Relaxed structures: P2/c InTaO4(110) on I-42d ZnGeP2(110)

2 cells of InTaO4(110) on 2 of ZnGeP2(110), with [1-10] along [1-10]; the film is strained by +3.8% and +1.6% in the plane and −2.3% along its normal. The learned potential PET-MAD placed the film on the substrate, for up to three pairs of terminations. DFT then relaxed up to 6 Å on each side of the interface, with the rest of the substrate held and the rest of the film rigid, and the same atoms of each slab alone.

The interface (24 Ge, 20 In, 80 O, 48 P, 20 Ta and 24 Zn atoms), relaxed in r2SCAN+rVV10:
216
Lattice="4.4856 6.2368 0 -8.6715 6.2368 0 0 0 56" pbc="T T F"
P -5.488 8.637 7.547
P 1.09 8.637 7.547
P -7.687 5.587 7.784
P -1.108 5.587 7.784
Zn -1.378 3.268 8.251
Ge -5.652 6.553 8.271
Ge 0.927 6.553 8.271
Zn -3.471 9.505 8.251
Zn -6.385 9.316 9.683
Zn 0.194 9.316 9.683
P 0.045 2.339 9.834
P -4.31 5.442 9.776
P 2.269 5.442 9.776
Ge -2.125 6.244 9.774
Ge 4.454 6.244 9.774
P -2.048 8.576 9.834
P -3.247 2.358 11.717
Ge -1.044 3.129 11.73
P -1.039 5.459 11.708
Zn -5.397 6.234 11.737
Zn 1.181 6.234 11.737
P -5.34 8.594 11.717
Ge -3.137 9.366 11.73
P -3.132 11.696 11.708
Zn 0 0 13.643
P 0.047 2.352 13.627
Ge -4.336 3.118 13.643
Ge 2.243 3.118 13.643
Zn -2.093 6.237 13.643
P -2.046 8.589 13.627
P -4.308 5.444 13.659
P 2.271 5.444 13.659
P -5.354 8.562 15.548
P 1.224 8.563 15.548
Zn -1.046 3.118 15.564
P -7.578 5.47 15.58
P -1 5.47 15.58
Ge -5.382 6.237 15.564
Ge 1.196 6.237 15.564
Zn -3.139 9.355 15.564
Ge 0 0 17.484
P 0.028 2.326 17.5
Zn -4.336 3.118 17.484
Zn 2.243 3.118 17.484
P -4.289 5.47 17.468
P 2.29 5.47 17.468
Ge -2.093 6.237 17.484
P -2.065 8.562 17.5
P -3.242 2.352 19.421
Ge -1.046 3.118 19.405
P -1.018 5.444 19.389
Zn -5.382 6.237 19.405
Zn 1.196 6.237 19.405
P -5.335 8.589 19.421
Ge -3.139 9.355 19.405
P -3.111 11.681 19.389
Zn 0 0 21.325
P 0.047 2.352 21.309
Ge -4.336 3.118 21.325
Ge 2.243 3.118 21.325
P -4.308 5.444 21.342
P 2.271 5.444 21.342
Zn -2.093 6.237 21.325
P -2.046 8.589 21.309
Zn -1.046 3.118 23.246
Ge -5.382 6.237 23.246
Ge 1.196 6.237 23.246
P -5.354 8.562 23.23
P 1.224 8.563 23.23
Zn -3.139 9.355 23.246
P -7.578 5.47 23.262
P -1 5.47 23.262
P -4.287 5.47 25.14
Zn 0.122 9.356 25.146
P 0.042 2.312 25.162
P 2.287 5.467 25.16
Ge -2.08 6.232 25.182
P -2.089 8.562 25.221
Zn -6.419 9.358 25.172
Ge -4.19 12.455 25.168
Ge -1.076 3.083 27.041
Zn -5.39 6.229 27.048
P -0.976 5.427 27.078
P -5.362 8.607 27.145
P 1.2 8.552 27.059
P -3.12 11.683 27.088
Zn 1.258 6.193 27.15
Ge -3.139 9.35 27.157
P -0.057 2.367 29.01
Ge 2.14 3.17 29.015
Ge -4.216 3.293 28.965
P -4.361 5.55 28.997
Zn -2.176 6.216 28.961
Zn -8.62 6.234 29.085
P -2.007 8.596 29.144
P 2.274 5.5 29.187
O -2.927 2.65 30.123
O -7.119 5.519 30.296
O -5.614 8.461 30.365
O -1.127 5.307 30.521
Ta -1.423 3.548 31.05
In 0.704 6.461 30.991
Ta -5.756 6.654 31.036
In -3.423 9.806 30.991
O 0.185 2.989 31.726
O -0.442 8.027 31.731
O -4.151 6.218 31.781
O -4.803 11.137 31.764
O -2.377 3.632 32.683
O -6.699 6.772 32.689
O 1.333 5.653 32.839
O -2.979 8.821 32.812
Ta 3.267 5.388 33.439
Ta -1.055 8.508 33.42
In 1.012 2.292 33.489
O -5.217 4.155 33.547
In -3.319 5.417 33.488
O -0.895 1.033 33.565
O -1.399 6.361 33.654
O -5.742 9.478 33.677
O 0.513 7.835 34.432
O -3.821 10.959 34.441
O -0.197 3.825 34.474
O -4.519 6.955 34.487
In -2.059 2.55 34.622
In -6.387 5.678 34.615
Ta 0.187 5.671 34.603
Ta -4.144 8.802 34.599
O 2.105 5.443 35.2
O -2.216 8.559 35.18
O -2.994 4.391 35.342
O -7.331 7.508 35.345
O -0.502 6.008 36.338
O -4.837 9.126 36.338
O -1.266 1.859 36.485
O -5.602 4.978 36.485
In 2.921 4.767 37.033
In -1.415 7.885 37.033
Ta 0.679 1.668 37.081
Ta -3.656 4.787 37.081
O 1.032 3.52 37.231
O -3.303 6.638 37.231
O 0.502 8.858 37.249
O -3.834 11.977 37.249
O -2.089 4.077 38.049
O -6.425 7.195 38.049
O 1.717 6.297 38.069
O -2.619 9.416 38.069
Ta -2.417 1.912 38.219
Ta -6.753 5.03 38.219
In -0.173 5.05 38.265
In -4.509 8.168 38.265
O -0.474 1.723 38.815
O -4.809 4.842 38.815
O -1.086 6.929 38.961
O -5.422 10.047 38.961
O -3.085 2.299 39.964
O -7.421 5.417 39.964
O 0.636 4.387 40.11
O -3.7 7.505 40.11
In 0.337 1.057 40.658
In -3.999 4.176 40.658
Ta 2.581 4.196 40.706
Ta -1.754 7.314 40.706
O -2.082 5.149 40.874
O 2.934 6.048 40.856
O -6.418 8.267 40.874
O -1.402 9.166 40.856
O -0.867 2.588 41.694
O -5.202 5.706 41.694
O -0.187 6.604 41.675
O -4.523 9.723 41.675
Ta -0.515 4.439 41.845
Ta -4.851 7.558 41.845
In 1.729 7.578 41.891
In -2.607 10.696 41.891
O 1.428 4.251 42.441
O -2.907 7.369 42.441
O -3.67 3.219 42.587
O -8.006 6.338 42.587
O -1.201 4.839 43.575
O -5.537 7.958 43.575
O 2.557 6.9 43.727
O -1.779 10.018 43.727
Ta -0.016 0.438 44.331
Ta -4.352 3.557 44.331
In 2.228 3.571 44.272
In -2.107 6.69 44.272
O 0.323 2.291 44.491
O -4.012 5.41 44.491
O -0.195 7.622 44.524
O -4.531 10.741 44.524
O -2.771 2.852 45.276
O 1.038 5.068 45.278
O -7.106 5.97 45.276
O -3.298 8.186 45.278
In -0.888 3.834 45.444
In -5.223 6.952 45.444
Ta 1.401 6.917 45.485
Ta -2.935 10.035 45.485
O 3.335 6.643 46.097
O -1 9.761 46.097
O -1.903 5.609 46.184
O -6.238 8.727 46.184
O 0.902 7.284 47.223
O -3.433 10.402 47.223
O -0.091 3.521 47.321
O -4.427 6.639 47.321
Ta 1.505 2.801 47.776
In 4.04 5.707 47.84
Ta -2.831 5.919 47.776
In -0.296 8.826 47.84
O -3.458 4.214 48.394
O -7.794 7.332 48.394
O 2.566 4.231 48.469
O -1.77 7.349 48.469

The strained slab of P2/c InTaO4(110) alone (20 In, 80 O and 20 Ta atoms), relaxed in r2SCAN+rVV10:
120
Lattice="4.4856 6.2368 0 -8.6715 6.2368 0 0 0 32" pbc="T T F"
O -2.416 1.859 6.981
O -6.752 4.977 6.981
O -0.727 5.003 7.066
O -5.063 8.122 7.066
In 0.608 6.615 7.601
In -3.728 9.734 7.601
Ta -1.357 3.293 7.672
Ta -5.693 6.411 7.672
O 0.236 2.573 8.133
O -4.1 5.692 8.133
O -0.586 8.158 8.231
O -4.921 11.277 8.231
O -2.272 3.599 9.269
O -6.608 6.717 9.269
O 1.314 5.681 9.361
O -3.022 8.8 9.361
In 1.044 2.259 10.012
In -3.292 5.377 10.012
Ta 3.25 5.409 9.969
Ta -1.086 8.527 9.969
O -0.87 1.021 10.179
O -5.205 4.139 10.179
O -1.403 6.361 10.181
O -5.739 9.479 10.181
O 0.508 7.826 10.939
O -3.828 10.944 10.94
O -0.158 3.808 10.975
O -4.493 6.926 10.975
Ta 0.181 5.661 11.13
Ta -4.155 8.78 11.13
In -2.06 2.525 11.184
In -6.396 5.644 11.184
O 2.093 5.436 11.732
O -2.243 8.554 11.732
O -2.971 4.378 11.888
O -7.307 7.496 11.888
O -0.5 5.992 12.877
O -4.836 9.111 12.877
O -1.265 1.843 13.023
O -5.601 4.962 13.023
Ta 0.681 1.653 13.619
Ta -3.655 4.771 13.619
In 2.922 4.751 13.571
In -1.414 7.869 13.571
O 1.034 3.504 13.769
O -3.302 6.623 13.769
O 0.503 8.842 13.787
O -3.833 11.961 13.787
O -2.087 4.061 14.588
O 1.718 6.282 14.607
O -6.423 7.179 14.588
O -2.617 9.4 14.607
Ta -2.415 1.896 14.758
Ta -6.751 5.014 14.758
In -0.172 5.034 14.804
In -4.508 8.153 14.804
O -0.472 1.707 15.354
O -4.808 4.826 15.354
O -1.085 6.913 15.5
O -5.421 10.031 15.5
O -3.084 2.283 16.502
O -7.42 5.401 16.502
O 0.637 4.371 16.649
O -3.699 7.489 16.649
In 0.338 1.042 17.197
In -3.998 4.16 17.197
Ta 2.583 4.18 17.245
Ta -1.753 7.298 17.245
O -2.081 5.133 17.413
O 2.936 6.032 17.395
O -6.417 8.252 17.413
O -1.4 9.15 17.395
O -0.865 2.572 18.233
O -5.201 5.691 18.233
O -0.185 6.588 18.214
O -4.521 9.707 18.214
Ta -0.513 4.423 18.383
Ta -4.849 7.542 18.383
In 1.73 7.562 18.43
In -2.606 10.68 18.43
O 1.43 4.235 18.979
O -2.906 7.353 18.979
O -3.669 3.204 19.125
O -8.004 6.322 19.125
O -1.2 4.824 20.114
O -5.535 7.942 20.114
O 2.558 6.884 20.265
O -1.777 10.002 20.265
In 2.229 3.556 20.81
In -2.106 6.674 20.81
Ta -0.015 0.422 20.869
Ta -4.351 3.541 20.869
O 0.325 2.275 21.029
O -4.011 5.394 21.029
O -0.194 7.606 21.062
O -4.529 10.725 21.062
O -2.769 2.836 21.815
O 1.039 5.052 21.817
O -7.105 5.954 21.815
O -3.297 8.171 21.817
In -0.886 3.818 21.982
In -5.222 6.936 21.982
Ta 1.402 6.901 22.023
Ta -2.933 10.019 22.023
O 3.337 6.627 22.636
O -0.999 9.745 22.636
O -1.901 5.593 22.722
O -6.237 8.712 22.722
O 0.904 7.268 23.762
O -3.432 10.387 23.762
O -0.09 3.505 23.86
O -4.426 6.623 23.86
Ta 1.506 2.785 24.315
Ta -2.83 5.903 24.315
In 4.041 5.691 24.379
In -0.295 8.81 24.379
O -3.457 4.198 24.932
O -7.792 7.317 24.932
O 2.567 4.215 25.007
O -1.769 7.333 25.007
